Relaxed structures from a DFT study of these cases:
- H2 adsorbed on amorphous SiO2 with 4.1 OH per nm², carrying the product of O-H* + MoCp2H2 → O-MoH(C5H5)2* + H2
- the reaction MoH(C5H5)2* + H2 → MoH2(C5H5)2* + H* (with that H on an atom that held the fragment) on amorphous SiO2 with 4.1 OH per nm², carrying the product of O-H* + MoCp2H2 → O-MoH(C5H5)2* + H2
- the reaction MoH(C5H5)2* + H2 → MoH2(C5H5)* + CpH on amorphous SiO2 with 4.1 OH per nm², carrying the product of O-H* + MoCp2H2 → O-MoH(C5H5)2* + H2

They can include metastable forms and reference structures, such as a clean host or a free molecule. Learned potentials proposed many of the starting structures, and made any amorphous part.

A slab (C10H22MoO60Si29), relaxed in r2SCAN+rVV10 with the first 34 atoms held:
122
Lattice="12.0481 0 0 -0.1842 12.0409 0 0 0 27.5" pbc="T T F"
H 6.495 8.504 6
H 1.397 2.37 6.221
H 5.891 4.253 6.189
H 11.44 11.547 6.236
O 0.269 11.59 6.618
O 0.771 2.226 6.933
O 8.161 3.645 7.092
H 10.634 4.226 7.212
Si 6.606 3.958 7.436
Si 6.571 8.685 7.449
Si 0.771 0.764 7.654
O 7.192 10.182 7.744
H 2.94 4.14 7.884
Si 9.444 3.98 8.027
O 5.941 2.668 8.148
O 7.549 7.546 8.092
O 5.076 8.57 8.086
O 2.237 0.405 8.21
O 6.488 5.182 8.481
O 9.145 0.083 8.704
O 11.695 0.874 8.784
O 9.067 5.368 8.81
O 3.884 10.753 8.875
O 9.703 2.679 8.951
Si 7.654 6.183 8.968
Si 7.948 10.878 9
Si 3.326 0.06 9.346
Si 10.2 1.178 9.301
Si 4.285 9.267 9.312
O 8.806 9.659 9.647
O 2.968 8.441 9.835
O 6.863 11.426 10.101
O 5.329 9.28 10.562
O 2.308 11.819 10.685
Si 3.031 4.299 9.331
O 3.041 5.895 9.455
O 4.467 1.162 9.657
Si 5.365 2.507 9.659
O 4.398 3.745 9.995
O 1.825 3.603 10.159
O 7.321 6.418 10.537
Si 2.852 7.018 10.569
O 6.557 2.581 10.759
O 10.368 1.107 10.902
Si 9.188 9.471 11.221
O 1.402 6.773 11.256
O 11.745 3.297 11.534
O 10.653 10.033 11.543
O 4.128 7.033 11.586
O 9.047 3.188 11.735
Si 1.312 3.329 11.674
O 9.006 7.953 11.711
Si 7.107 11.491 11.702
Si 10.465 2.39 11.899
Si 4.965 8.401 11.913
O 8.002 0.845 12.043
Si 7.631 2.416 11.957
Si 7.664 7.073 11.97
Si 2.002 0.289 12.14
O 8.143 10.332 12.107
O 1.957 1.925 12.218
O 0.322 11.81 12.397
O 6.407 7.98 12.498
O 1.706 4.591 12.647
Si 1.172 6.139 12.74
O 5.855 11.35 12.715
O 3.99 9.266 12.862
Si 11.374 10.639 12.859
O 7.945 6.031 13.166
O 2.767 11.632 13.263
O 10.715 1.892 13.403
O 7.075 2.772 13.422
O 11.721 6.155 13.354
O 0.156 9.387 13.458
O 1.949 7.239 13.67
H 5.785 4.731 13.819
O 10.289 11.329 13.886
Si 3.377 10.289 13.957
H 4.42 2.428 14.224
Si 1.146 8.484 14.378
H 8.014 10.398 14.424
Si 5.962 11.305 14.366
Si 10.262 0.802 14.503
C 4.92 4.609 14.451
C 4.225 3.378 14.694
Si 8.295 6.384 14.737
O 9.725 7.172 14.743
O 7.152 10.301 14.848
O 6.246 0.759 14.919
O 8.752 1.215 14.922
Si 7.301 1.986 14.855
Si 11.219 6.573 14.873
O 2.288 9.51 14.881
O 4.581 10.706 14.937
C 4.33 5.603 15.237
H 7.103 8.262 15.163
H 4.683 6.62 15.327
O 7.155 7.325 15.401
O 0.181 7.734 15.446
C 3.161 3.643 15.616
O 8.532 5.051 15.597
H 7.877 4.284 15.739
O 11.239 0.841 15.794
H 2.409 2.944 15.941
O 11.262 5.3 15.868
O 7.038 3.065 15.985
H 10.366 4.933 15.982
C 3.247 5.016 15.956
H 11.2 1.622 16.349
H 2.59 5.531 16.639
Mo 5.147 3.883 16.688
H 4.832 2.252 16.835
H 6.86 6.085 17.888
C 6.236 5.263 18.2
H 4.189 6.159 18.269
H 7.663 3.586 18.402
C 4.811 5.286 18.378
C 6.659 3.958 18.526
C 4.372 3.981 18.78
C 5.543 3.163 18.864
H 3.371 3.686 19.047
H 5.568 2.122 19.14

A slab (C10H24MoO60Si29), relaxed in r2SCAN+rVV10 with the first 34 atoms held:
124
Lattice="12.0481 0 0 -0.1842 12.0409 0 0 0 27.5" pbc="T T F"
H 6.495 8.504 6
H 1.397 2.37 6.221
H 5.891 4.253 6.189
H 11.44 11.547 6.236
O 0.269 11.59 6.618
O 0.771 2.226 6.933
O 8.161 3.645 7.092
H 10.634 4.226 7.212
Si 6.606 3.958 7.436
Si 6.571 8.685 7.449
Si 0.771 0.764 7.654
O 7.192 10.182 7.744
H 2.94 4.14 7.884
Si 9.444 3.98 8.027
O 5.941 2.668 8.148
O 7.549 7.546 8.092
O 5.076 8.57 8.086
O 2.237 0.405 8.21
O 6.488 5.182 8.481
O 9.145 0.083 8.704
O 11.695 0.874 8.784
O 9.067 5.368 8.81
O 3.884 10.753 8.875
O 9.703 2.679 8.951
Si 7.654 6.183 8.968
Si 7.948 10.878 9
Si 3.326 0.06 9.346
Si 10.2 1.178 9.301
Si 4.285 9.267 9.312
O 8.806 9.659 9.647
O 2.968 8.441 9.835
O 6.863 11.426 10.101
O 5.329 9.28 10.562
O 2.308 11.819 10.685
Si 3.027 4.298 9.331
O 3.033 5.894 9.459
O 4.468 1.163 9.659
Si 5.364 2.508 9.659
O 4.395 3.745 9.994
O 1.822 3.595 10.156
O 7.322 6.418 10.536
Si 2.85 7.019 10.572
O 6.553 2.586 10.762
O 10.359 1.102 10.903
Si 9.19 9.471 11.221
O 1.401 6.778 11.262
O 11.741 3.288 11.532
O 10.655 10.03 11.544
O 4.129 7.033 11.585
O 9.046 3.184 11.745
Si 1.307 3.325 11.67
O 9.005 7.955 11.712
Si 7.105 11.491 11.701
Si 10.462 2.382 11.903
Si 4.967 8.399 11.913
Si 7.624 2.422 11.965
Si 7.665 7.071 11.97
Si 2.001 0.286 12.14
O 7.987 0.849 12.054
O 8.148 10.338 12.107
O 1.956 1.923 12.221
O 0.322 11.806 12.394
O 6.41 7.982 12.495
O 1.701 4.587 12.642
Si 1.172 6.136 12.745
O 5.849 11.337 12.706
O 3.992 9.264 12.863
Si 11.379 10.632 12.861
O 7.95 6.026 13.161
O 2.765 11.63 13.265
O 10.721 1.879 13.404
O 7.068 2.784 13.43
O 11.721 6.15 13.359
O 0.164 9.381 13.455
O 1.952 7.23 13.679
H 4.24 2.653 13.894
O 10.301 11.324 13.892
Si 3.372 10.283 13.957
H 5.913 4.749 14.101
Si 1.146 8.475 14.384
H 8.001 10.366 14.398
Si 5.96 11.293 14.353
Si 10.261 0.796 14.509
C 4.158 3.473 14.589
C 5 4.621 14.66
Si 8.29 6.374 14.738
O 9.723 7.155 14.751
O 7.145 10.288 14.838
O 6.25 0.746 14.909
O 8.749 1.212 14.917
Si 7.297 1.982 14.851
Si 11.218 6.563 14.879
O 2.286 9.508 14.884
O 4.575 10.713 14.938
H 7.087 8.25 15.147
O 7.146 7.314 15.386
O 0.175 7.732 15.447
C 3.108 3.691 15.536
O 8.515 5.031 15.584
C 4.498 5.521 15.622
H 2.258 3.045 15.681
O 11.212 0.857 15.818
H 7.847 4.301 15.79
O 11.271 5.289 15.872
H 4.956 6.458 15.89
O 7.029 3.021 16.024
H 10.383 4.912 16.004
C 3.33 4.947 16.186
H 11.004 1.544 16.455
Mo 5.013 3.48 16.706
H 2.701 5.399 16.937
H 4.409 0.485 16.969
H 9.338 2.892 17.392
H 5.86 4.765 17.359
C 4.575 1.354 17.586
H 2.541 2.27 17.785
H 9.935 3 17.825
H 6.75 1.281 17.966
C 3.596 2.321 17.995
C 5.798 1.752 18.154
C 4.238 3.317 18.797
C 5.62 2.95 18.883
H 3.768 4.139 19.31
H 6.387 3.491 19.41

A slab (C10H24MoO60Si29), relaxed in r2SCAN+rVV10 with the first 34 atoms held:
124
Lattice="12.0481 0 0 -0.1842 12.0409 0 0 0 27.5" pbc="T T F"
H 6.495 8.504 6
H 1.397 2.37 6.221
H 5.891 4.253 6.189
H 11.44 11.547 6.236
O 0.269 11.59 6.618
O 0.771 2.226 6.933
O 8.161 3.645 7.092
H 10.634 4.226 7.212
Si 6.606 3.958 7.436
Si 6.571 8.685 7.449
Si 0.771 0.764 7.654
O 7.192 10.182 7.744
H 2.94 4.14 7.884
Si 9.444 3.98 8.027
O 5.941 2.668 8.148
O 7.549 7.546 8.092
O 5.076 8.57 8.086
O 2.237 0.405 8.21
O 6.488 5.182 8.481
O 9.145 0.083 8.704
O 11.695 0.874 8.784
O 9.067 5.368 8.81
O 3.884 10.753 8.875
O 9.703 2.679 8.951
Si 7.654 6.183 8.968
Si 7.948 10.878 9
Si 3.326 0.06 9.346
Si 10.2 1.178 9.301
Si 4.285 9.267 9.312
O 8.806 9.659 9.647
O 2.968 8.441 9.835
O 6.863 11.426 10.101
O 5.329 9.28 10.562
O 2.308 11.819 10.685
Si 3.031 4.299 9.33
O 3.041 5.895 9.455
O 4.467 1.163 9.658
Si 5.365 2.507 9.659
O 4.398 3.745 9.995
O 1.824 3.603 10.159
O 7.321 6.417 10.537
Si 2.852 7.018 10.57
O 6.556 2.582 10.759
O 10.369 1.108 10.902
Si 9.188 9.471 11.221
O 1.403 6.773 11.257
O 11.745 3.298 11.536
O 10.654 10.031 11.541
O 4.129 7.033 11.585
O 9.047 3.189 11.734
Si 1.312 3.33 11.674
O 9.006 7.953 11.71
Si 7.108 11.49 11.703
Si 10.465 2.391 11.899
Si 4.966 8.401 11.913
O 8.002 0.845 12.042
Si 7.631 2.416 11.957
Si 7.663 7.073 11.97
Si 2.002 0.289 12.14
O 8.144 10.332 12.106
O 1.957 1.925 12.218
O 0.322 11.81 12.395
O 6.407 7.981 12.498
O 1.709 4.59 12.648
Si 1.176 6.138 12.742
O 5.857 11.35 12.717
O 3.99 9.266 12.861
Si 11.374 10.638 12.857
O 7.944 6.032 13.167
O 2.767 11.633 13.263
O 10.713 1.893 13.404
O 7.078 2.773 13.423
O 11.725 6.152 13.357
O 0.157 9.387 13.457
O 1.952 7.238 13.671
H 5.786 4.728 13.828
O 10.291 11.328 13.884
Si 3.376 10.29 13.956
H 4.412 2.433 14.245
Si 1.147 8.484 14.378
Si 5.961 11.307 14.367
Si 10.263 0.8 14.502
C 4.925 4.612 14.466
H 8.028 10.424 14.491
C 4.225 3.385 14.715
Si 8.298 6.388 14.736
O 9.729 7.172 14.738
O 6.244 0.762 14.92
O 8.752 1.208 14.922
Si 7.304 1.985 14.855
Si 11.221 6.573 14.874
O 2.288 9.511 14.881
O 7.143 10.3 14.858
O 4.58 10.707 14.936
H 7.106 8.267 15.155
C 4.345 5.61 15.255
H 4.704 6.624 15.343
O 7.162 7.332 15.402
O 0.183 7.736 15.446
C 3.169 3.656 15.643
O 8.534 5.055 15.598
H 7.882 4.287 15.739
O 11.243 0.839 15.791
O 11.263 5.303 15.873
H 2.416 2.96 15.975
O 7.046 3.065 15.987
H 10.367 4.937 15.986
C 3.264 5.028 15.982
H 11.206 1.619 16.348
H 9.967 9.895 16.527
Mo 5.163 3.889 16.703
H 2.613 5.548 16.669
H 4.846 2.261 16.85
H 9.265 9.803 16.753
H 6.899 6.079 17.897
C 6.27 5.26 18.209
H 4.23 6.171 18.295
H 7.687 3.573 18.398
C 4.847 5.293 18.398
C 6.686 3.952 18.529
C 4.402 3.99 18.801
C 5.568 3.164 18.875
H 5.588 2.123 19.149
H 3.4 3.702 19.074

A slab (C10H22MoO60Si29), relaxed in r2SCAN+rVV10 with the first 34 atoms held:
122
Lattice="12.0481 0 0 -0.1842 12.0409 0 0 0 27.5" pbc="T T F"
H 6.495 8.504 6
H 1.397 2.37 6.221
H 5.891 4.253 6.189
H 11.44 11.547 6.236
O 0.269 11.59 6.618
O 0.771 2.226 6.933
O 8.161 3.645 7.092
H 10.634 4.226 7.212
Si 6.606 3.958 7.436
Si 6.571 8.685 7.449
Si 0.771 0.764 7.654
O 7.192 10.182 7.744
H 2.94 4.14 7.884
Si 9.444 3.98 8.027
O 5.941 2.668 8.148
O 7.549 7.546 8.092
O 5.076 8.57 8.086
O 2.237 0.405 8.21
O 6.488 5.182 8.481
O 9.145 0.083 8.704
O 11.695 0.874 8.784
O 9.067 5.368 8.81
O 3.884 10.753 8.875
O 9.703 2.679 8.951
Si 7.654 6.183 8.968
Si 7.948 10.878 9
Si 3.326 0.06 9.346
Si 10.2 1.178 9.301
Si 4.285 9.267 9.312
O 8.806 9.659 9.647
O 2.968 8.441 9.835
O 6.863 11.426 10.101
O 5.329 9.28 10.562
O 2.308 11.819 10.685
Si 3.031 4.299 9.331
O 3.041 5.895 9.455
O 4.468 1.163 9.658
Si 5.365 2.507 9.659
O 4.398 3.745 9.995
O 1.825 3.603 10.159
O 7.322 6.417 10.537
Si 2.852 7.018 10.57
O 6.557 2.582 10.759
O 10.368 1.107 10.902
Si 9.189 9.471 11.221
O 1.403 6.773 11.257
O 11.745 3.298 11.535
O 10.654 10.032 11.543
O 4.129 7.033 11.585
O 9.048 3.188 11.737
Si 1.312 3.329 11.674
O 9.006 7.954 11.711
Si 7.107 11.491 11.702
Si 10.466 2.39 11.899
Si 4.966 8.401 11.913
O 8.002 0.845 12.042
Si 7.631 2.416 11.958
Si 7.664 7.073 11.97
Si 2.003 0.289 12.141
O 8.144 10.333 12.107
O 1.957 1.925 12.219
O 0.323 11.809 12.397
O 6.407 7.981 12.498
O 1.708 4.59 12.648
Si 1.175 6.138 12.742
O 5.855 11.351 12.716
O 3.991 9.266 12.862
Si 11.375 10.637 12.859
O 7.945 6.032 13.167
O 2.769 11.632 13.263
O 10.716 1.89 13.403
O 7.074 2.773 13.422
O 11.723 6.154 13.356
O 0.158 9.385 13.457
O 1.952 7.238 13.671
H 5.777 4.716 13.831
O 10.291 11.326 13.886
Si 3.378 10.289 13.957
H 4.393 2.43 14.258
Si 1.148 8.483 14.379
H 8.014 10.4 14.422
Si 5.962 11.306 14.366
Si 10.262 0.799 14.502
C 4.919 4.606 14.474
C 4.215 3.383 14.729
Si 8.297 6.387 14.737
O 9.728 7.174 14.742
O 7.153 10.304 14.848
O 6.244 0.761 14.92
O 8.752 1.211 14.919
Si 7.302 1.985 14.854
Si 11.221 6.573 14.874
O 2.29 9.51 14.882
O 4.582 10.706 14.937
H 7.108 8.268 15.164
C 4.352 5.608 15.266
H 4.718 6.621 15.35
O 7.159 7.33 15.402
O 0.183 7.735 15.447
O 8.534 5.054 15.598
C 3.167 3.661 15.666
H 7.881 4.285 15.739
O 11.238 0.84 15.794
O 11.262 5.301 15.871
H 2.411 2.971 16.002
O 7.046 3.065 15.986
H 10.365 4.936 15.984
C 3.273 5.034 16.002
H 11.206 1.626 16.343
Mo 5.166 3.881 16.713
H 2.63 5.558 16.691
H 4.851 2.25 16.847
H 6.886 6.076 17.92
C 6.267 5.249 18.229
H 4.219 6.139 18.331
H 7.702 3.575 18.397
C 4.844 5.266 18.422
C 6.698 3.942 18.535
C 4.413 3.955 18.814
C 5.588 3.139 18.875
H 5.619 2.096 19.14
H 3.416 3.655 19.09

A slab (C10H22MoO60Si29), relaxed in r2SCAN+rVV10 with the first 34 atoms held:
122
Lattice="12.0481 0 0 -0.1842 12.0409 0 0 0 27.5" pbc="T T F"
H 6.495 8.504 6
H 1.397 2.37 6.221
H 5.891 4.253 6.189
H 11.44 11.547 6.236
O 0.269 11.59 6.618
O 0.771 2.226 6.933
O 8.161 3.645 7.092
H 10.634 4.226 7.212
Si 6.606 3.958 7.436
Si 6.571 8.685 7.449
Si 0.771 0.764 7.654
O 7.192 10.182 7.744
H 2.94 4.14 7.884
Si 9.444 3.98 8.027
O 5.941 2.668 8.148
O 7.549 7.546 8.092
O 5.076 8.57 8.086
O 2.237 0.405 8.21
O 6.488 5.182 8.481
O 9.145 0.083 8.704
O 11.695 0.874 8.784
O 9.067 5.368 8.81
O 3.884 10.753 8.875
O 9.703 2.679 8.951
Si 7.654 6.183 8.968
Si 7.948 10.878 9
Si 3.326 0.06 9.346
Si 10.2 1.178 9.301
Si 4.285 9.267 9.312
O 8.806 9.659 9.647
O 2.968 8.441 9.835
O 6.863 11.426 10.101
O 5.329 9.28 10.562
O 2.308 11.819 10.685
Si 3.031 4.299 9.331
O 3.041 5.895 9.455
O 4.468 1.162 9.657
Si 5.365 2.507 9.659
O 4.398 3.745 9.995
O 1.825 3.604 10.159
O 7.321 6.418 10.537
Si 2.852 7.018 10.57
O 6.557 2.582 10.759
O 10.368 1.107 10.902
Si 9.189 9.472 11.221
O 1.403 6.773 11.256
O 11.745 3.298 11.535
O 10.654 10.033 11.543
O 4.129 7.033 11.586
O 9.047 3.188 11.737
Si 1.312 3.329 11.674
O 9.006 7.954 11.711
Si 7.107 11.491 11.702
Si 10.465 2.39 11.899
Si 4.966 8.401 11.913
O 8.003 0.845 12.042
Si 7.631 2.416 11.958
Si 7.664 7.073 11.97
Si 2.003 0.289 12.14
O 8.143 10.332 12.107
O 1.957 1.926 12.218
O 0.323 11.81 12.397
O 6.407 7.981 12.498
O 1.707 4.591 12.648
Si 1.174 6.139 12.741
O 5.855 11.351 12.716
O 3.991 9.266 12.862
Si 11.375 10.639 12.859
O 7.946 6.031 13.165
O 2.768 11.633 13.263
O 10.716 1.89 13.403
O 7.075 2.772 13.423
O 11.722 6.155 13.354
O 0.158 9.387 13.456
O 1.951 7.239 13.67
H 5.777 4.735 13.825
O 10.29 11.327 13.886
Si 3.378 10.289 13.957
H 4.426 2.425 14.25
Si 1.147 8.484 14.378
H 8.013 10.398 14.421
Si 5.962 11.306 14.367
Si 10.262 0.8 14.503
C 4.917 4.611 14.463
C 4.229 3.377 14.715
Si 8.297 6.384 14.736
O 9.726 7.173 14.742
O 7.152 10.303 14.848
O 6.245 0.761 14.921
O 8.752 1.213 14.92
Si 7.302 1.986 14.855
Si 11.22 6.574 14.873
O 2.29 9.51 14.881
O 4.582 10.707 14.937
C 4.324 5.605 15.247
H 7.104 8.262 15.163
H 4.67 6.624 15.332
O 7.157 7.324 15.401
O 0.182 7.736 15.446
C 3.169 3.641 15.641
O 8.536 5.05 15.595
H 7.882 4.282 15.736
O 11.239 0.84 15.794
O 11.263 5.302 15.87
H 2.424 2.938 15.976
O 7.045 3.066 15.986
H 10.368 4.934 15.982
C 3.248 5.015 15.973
H 11.198 1.619 16.351
Mo 5.164 3.898 16.699
H 2.593 5.529 16.66
H 4.848 2.27 16.872
H 6.873 6.135 17.844
C 6.263 5.311 18.177
H 4.208 6.186 18.266
H 7.712 3.654 18.377
C 4.841 5.322 18.376
C 6.705 4.016 18.512
C 4.422 4.017 18.8
C 5.603 3.212 18.875
H 3.428 3.715 19.087
H 5.643 2.175 19.163

A slab (C10H24MoO60Si29), relaxed in r2SCAN+rVV10 with the first 34 atoms held:
124
Lattice="12.0481 0 0 -0.1842 12.0409 0 0 0 27.5" pbc="T T F"
H 6.495 8.504 6
H 1.397 2.37 6.221
H 5.891 4.253 6.189
H 11.44 11.547 6.236
O 0.269 11.59 6.618
O 0.771 2.226 6.933
O 8.161 3.645 7.092
H 10.634 4.226 7.212
Si 6.606 3.958 7.436
Si 6.571 8.685 7.449
Si 0.771 0.764 7.654
O 7.192 10.182 7.744
H 2.94 4.14 7.884
Si 9.444 3.98 8.027
O 5.941 2.668 8.148
O 7.549 7.546 8.092
O 5.076 8.57 8.086
O 2.237 0.405 8.21
O 6.488 5.182 8.481
O 9.145 0.083 8.704
O 11.695 0.874 8.784
O 9.067 5.368 8.81
O 3.884 10.753 8.875
O 9.703 2.679 8.951
Si 7.654 6.183 8.968
Si 7.948 10.878 9
Si 3.326 0.06 9.346
Si 10.2 1.178 9.301
Si 4.285 9.267 9.312
O 8.806 9.659 9.647
O 2.968 8.441 9.835
O 6.863 11.426 10.101
O 5.329 9.28 10.562
O 2.308 11.819 10.685
Si 3.022 4.298 9.329
O 3.031 5.894 9.453
O 4.472 1.162 9.66
Si 5.365 2.513 9.667
O 4.39 3.747 9.991
O 1.814 3.593 10.149
O 7.314 6.422 10.533
Si 2.847 7.018 10.568
O 6.532 2.609 10.805
O 10.345 1.096 10.903
O 1.395 6.775 11.25
Si 9.192 9.467 11.216
O 11.735 3.277 11.533
O 10.672 10.007 11.5
O 4.126 7.031 11.581
Si 1.303 3.322 11.666
O 8.995 7.955 11.717
Si 7.105 11.486 11.704
O 9.042 3.18 11.763
Si 10.458 2.371 11.907
Si 4.958 8.4 11.912
Si 7.616 2.43 11.997
Si 7.651 7.074 11.967
Si 2.006 0.291 12.137
O 7.962 0.854 12.062
O 8.169 10.351 12.106
O 1.956 1.925 12.216
O 0.323 11.807 12.361
O 6.401 7.987 12.499
O 1.69 4.587 12.63
Si 1.164 6.133 12.732
O 5.857 11.316 12.718
Si 11.413 10.601 12.807
O 3.976 9.264 12.856
O 7.928 6.018 13.151
O 11.707 6.159 13.337
O 2.756 11.629 13.268
O 10.723 1.851 13.403
O 0.216 9.356 13.373
O 7.133 2.768 13.51
O 1.95 7.223 13.661
O 10.346 11.255 13.864
Si 3.361 10.281 13.956
H 5.572 4.618 14.401
Si 1.153 8.471 14.357
H 7.997 10.345 14.445
Si 5.952 11.264 14.367
Si 10.329 0.717 14.482
Si 8.274 6.371 14.718
O 9.698 7.165 14.729
H 4.15 2.362 14.781
O 6.248 0.727 14.923
O 8.795 1.041 14.882
Si 7.393 1.858 14.854
C 4.624 4.543 14.909
Si 11.201 6.583 14.851
O 2.281 9.499 14.884
O 7.129 10.253 14.856
O 4.565 10.693 14.939
C 3.847 3.359 15.065
H 7.029 8.198 15.181
C 3.847 5.62 15.44
H 4.143 6.657 15.44
O 7.113 7.26 15.405
O 0.151 7.759 15.412
O 8.553 5.032 15.566
C 2.615 3.698 15.671
O 11.303 0.773 15.769
H 7.948 4.276 15.756
H 1.823 3.008 15.915
C 2.604 5.095 15.92
O 11.269 5.321 15.858
H 10.385 4.94 15.999
O 7.31 2.831 16.138
H 11.246 1.526 16.359
H 1.789 5.646 16.362
H 6.385 3.037 16.498
H 5.023 2.727 17.101
Mo 4.324 4.275 17.162
H 5.147 7.066 17.645
H 7.147 5.275 17.68
H 3.24 3.21 17.872
C 6.187 5.161 18.156
C 5.126 6.119 18.159
C 5.773 4.082 18.985
C 4.064 5.622 18.981
H 6.34 3.185 19.18
H 3.135 6.119 19.206
C 4.482 4.364 19.492
H 3.906 3.724 20.138

A slab (C10H24MoO60Si29), relaxed in r2SCAN+rVV10 with the first 34 atoms held:
124
Lattice="12.0481 0 0 -0.1842 12.0409 0 0 0 27.5" pbc="T T F"
H 6.495 8.504 6
H 1.397 2.37 6.221
H 5.891 4.253 6.189
H 11.44 11.547 6.236
O 0.269 11.59 6.618
O 0.771 2.226 6.933
O 8.161 3.645 7.092
H 10.634 4.226 7.212
Si 6.606 3.958 7.436
Si 6.571 8.685 7.449
Si 0.771 0.764 7.654
O 7.192 10.182 7.744
H 2.94 4.14 7.884
Si 9.444 3.98 8.027
O 5.941 2.668 8.148
O 7.549 7.546 8.092
O 5.076 8.57 8.086
O 2.237 0.405 8.21
O 6.488 5.182 8.481
O 9.145 0.083 8.704
O 11.695 0.874 8.784
O 9.067 5.368 8.81
O 3.884 10.753 8.875
O 9.703 2.679 8.951
Si 7.654 6.183 8.968
Si 7.948 10.878 9
Si 3.326 0.06 9.346
Si 10.2 1.178 9.301
Si 4.285 9.267 9.312
O 8.806 9.659 9.647
O 2.968 8.441 9.835
O 6.863 11.426 10.101
O 5.329 9.28 10.562
O 2.308 11.819 10.685
Si 3.032 4.299 9.331
O 3.043 5.895 9.454
O 4.468 1.162 9.657
Si 5.365 2.506 9.658
O 4.398 3.745 9.995
O 1.825 3.603 10.159
O 7.323 6.417 10.537
Si 2.852 7.018 10.569
O 6.558 2.581 10.758
O 10.37 1.108 10.902
Si 9.189 9.472 11.221
O 1.403 6.772 11.255
O 11.746 3.298 11.536
O 10.653 10.035 11.545
O 4.129 7.033 11.585
O 9.048 3.189 11.735
Si 1.314 3.329 11.674
O 9.007 7.954 11.711
Si 7.107 11.491 11.702
Si 10.466 2.391 11.899
Si 4.966 8.4 11.913
O 8.005 0.845 12.041
Si 7.632 2.415 11.956
Si 7.665 7.073 11.97
Si 2.004 0.288 12.141
O 8.142 10.332 12.107
O 1.958 1.925 12.219
O 0.324 11.81 12.401
O 6.408 7.98 12.497
O 1.709 4.59 12.647
Si 1.175 6.138 12.74
O 5.856 11.355 12.717
O 3.994 9.265 12.864
Si 11.374 10.639 12.862
O 7.947 6.033 13.167
O 2.772 11.63 13.259
O 10.713 1.893 13.404
O 7.074 2.771 13.42
O 11.724 6.152 13.355
O 0.154 9.387 13.462
O 1.951 7.24 13.666
H 5.782 4.697 13.808
O 10.288 11.33 13.888
Si 3.379 10.289 13.958
H 4.37 2.432 14.26
C 4.92 4.605 14.448
Si 1.147 8.483 14.378
H 8.016 10.405 14.42
Si 5.962 11.309 14.367
Si 10.259 0.803 14.503
C 4.203 3.393 14.718
Si 8.299 6.39 14.737
O 9.731 7.174 14.742
O 7.155 10.309 14.848
O 6.241 0.764 14.923
O 8.75 1.216 14.923
Si 7.299 1.989 14.855
Si 11.223 6.571 14.873
O 2.29 9.509 14.881
O 4.584 10.707 14.938
C 4.365 5.624 15.227
H 7.115 8.274 15.163
H 4.742 6.633 15.297
O 7.164 7.336 15.401
O 0.187 7.731 15.447
O 8.533 5.057 15.599
C 3.157 3.696 15.651
H 7.878 4.289 15.738
O 11.239 0.843 15.793
O 11.262 5.298 15.869
H 2.393 3.019 15.994
O 7.038 3.072 15.982
H 10.364 4.935 15.984
C 3.28 5.071 15.969
H 2.025 0.375 16.214
H 2.748 0.504 16.335
H 11.214 1.632 16.339
H 2.641 5.612 16.65
Mo 5.156 3.902 16.697
H 4.832 2.274 16.845
H 6.888 6.101 17.884
C 6.262 5.281 18.199
H 4.221 6.187 18.287
H 7.684 3.599 18.39
C 4.839 5.311 18.389
C 6.683 3.975 18.522
C 4.398 4.008 18.795
C 5.566 3.185 18.87
H 5.588 2.144 19.146
H 3.397 3.717 19.069
